Relaxed structures: Cu(111) on HfSiO4(100) (zircon structure)

The metal film is strained to fit the substrate, and the learned potential PET-MAD placed it. DFT then relaxed the substrate's upper half and the film's two nearest planes, with the rest of the film rigid.

The substrate's slab alone (12 Hf, 48 O and 12 Si atoms), relaxed in r2SCAN+rVV10:
72
Lattice="0 6.5666 0 -11.9283 0 0 0 0 28.0353" pbc="T T F"
O -9.448 1.641 5.5
O -3.484 1.641 5.5
O -8.445 4.925 5.5
O -2.481 4.925 5.5
O -7.091 0.458 6.553
O -1.126 0.458 6.553
Si -8.239 1.642 6.557
Si -2.275 1.642 6.557
O -7.091 2.825 6.553
O -1.126 2.825 6.553
O -10.803 3.742 6.553
O -4.839 3.742 6.553
Si -9.654 4.925 6.557
Si -3.69 4.925 6.557
O -10.803 6.108 6.553
O -4.838 6.108 6.553
Hf -11.121 1.642 6.723
Hf -5.156 1.642 6.723
Hf -6.773 4.925 6.723
Hf -0.808 4.925 6.723
O -9.224 1.642 7.901
O -3.259 1.642 7.901
O -8.669 4.925 7.901
O -2.705 4.925 7.901
O -11.582 1.642 8.747
O -5.618 1.642 8.747
O -6.311 4.925 8.747
O -0.347 4.925 8.747
O -7.784 0.427 9.956
O -1.82 0.427 9.956
Hf -9.692 1.642 9.956
Si -6.71 1.642 9.956
Hf -3.728 1.642 9.956
Si -0.745 1.642 9.956
O -7.784 2.856 9.956
O -1.82 2.856 9.956
O -10.108 3.711 9.956
O -4.144 3.711 9.956
Si -11.183 4.925 9.956
Hf -8.201 4.925 9.956
Si -5.219 4.925 9.956
Hf -2.236 4.925 9.956
O -10.108 6.139 9.956
O -4.144 6.139 9.956
O -11.582 1.642 11.165
O -5.618 1.642 11.165
O -6.311 4.925 11.165
O -0.347 4.925 11.165
O -9.223 1.642 12.011
O -3.259 1.642 12.011
O -8.67 4.925 12.011
O -2.705 4.925 12.011
Hf -11.121 1.642 13.189
Hf -5.157 1.642 13.189
Hf -6.773 4.925 13.189
Hf -0.808 4.925 13.189
O -7.091 0.459 13.359
O -1.126 0.459 13.359
Si -8.24 1.642 13.354
Si -2.275 1.642 13.354
O -7.091 2.825 13.358
O -1.126 2.825 13.358
O -10.803 3.742 13.358
O -4.839 3.742 13.358
Si -9.654 4.925 13.354
Si -3.69 4.925 13.354
O -10.803 6.108 13.359
O -4.839 6.108 13.359
O -9.448 1.642 14.411
O -3.484 1.642 14.411
O -8.446 4.925 14.411
O -2.481 4.925 14.411

The strained film alone (56 Cu atoms), relaxed in r2SCAN+rVV10:
56
Lattice="0 6.5666 0 -11.9283 0 0 0 0 28.0353" pbc="T T F"
Cu -4.229 0.126 16.73
Cu -6.785 0.595 16.73
Cu -9.341 1.064 16.73
Cu -11.898 1.533 16.73
Cu -2.525 2.002 16.73
Cu -5.081 2.471 16.73
Cu -7.638 2.94 16.73
Cu -10.194 3.409 16.73
Cu -0.821 3.878 16.73
Cu -3.377 4.347 16.73
Cu -5.934 4.816 16.73
Cu -8.489 5.285 16.73
Cu -11.046 5.754 16.73
Cu -1.673 6.223 16.73
Cu -8.176 0.185 18.75
Cu -10.732 0.654 18.75
Cu -1.36 1.123 18.75
Cu -3.916 1.592 18.75
Cu -6.472 2.061 18.75
Cu -9.028 2.53 18.75
Cu -11.584 2.999 18.75
Cu -2.212 3.468 18.75
Cu -4.768 3.937 18.75
Cu -7.324 4.406 18.75
Cu -9.88 4.875 18.75
Cu -0.508 5.344 18.75
Cu -3.064 5.813 18.75
Cu -5.62 6.282 18.75
Cu -0.197 0.269 20.775
Cu -2.753 0.738 20.775
Cu -5.309 1.207 20.775
Cu -7.865 1.676 20.775
Cu -10.421 2.145 20.775
Cu -1.049 2.614 20.775
Cu -3.605 3.083 20.775
Cu -6.161 3.552 20.775
Cu -8.717 4.021 20.775
Cu -11.273 4.49 20.775
Cu -1.901 4.96 20.775
Cu -4.457 5.428 20.775
Cu -7.013 5.898 20.775
Cu -9.569 6.367 20.775
Cu -4.173 0.269 22.831
Cu -6.729 0.738 22.831
Cu -9.285 1.207 22.831
Cu -11.841 1.676 22.831
Cu -2.469 2.145 22.831
Cu -5.025 2.614 22.831
Cu -7.581 3.083 22.831
Cu -10.137 3.552 22.831
Cu -0.765 4.021 22.831
Cu -3.321 4.49 22.831
Cu -5.877 4.96 22.831
Cu -8.433 5.428 22.831
Cu -10.989 5.898 22.831
Cu -1.617 6.367 22.831
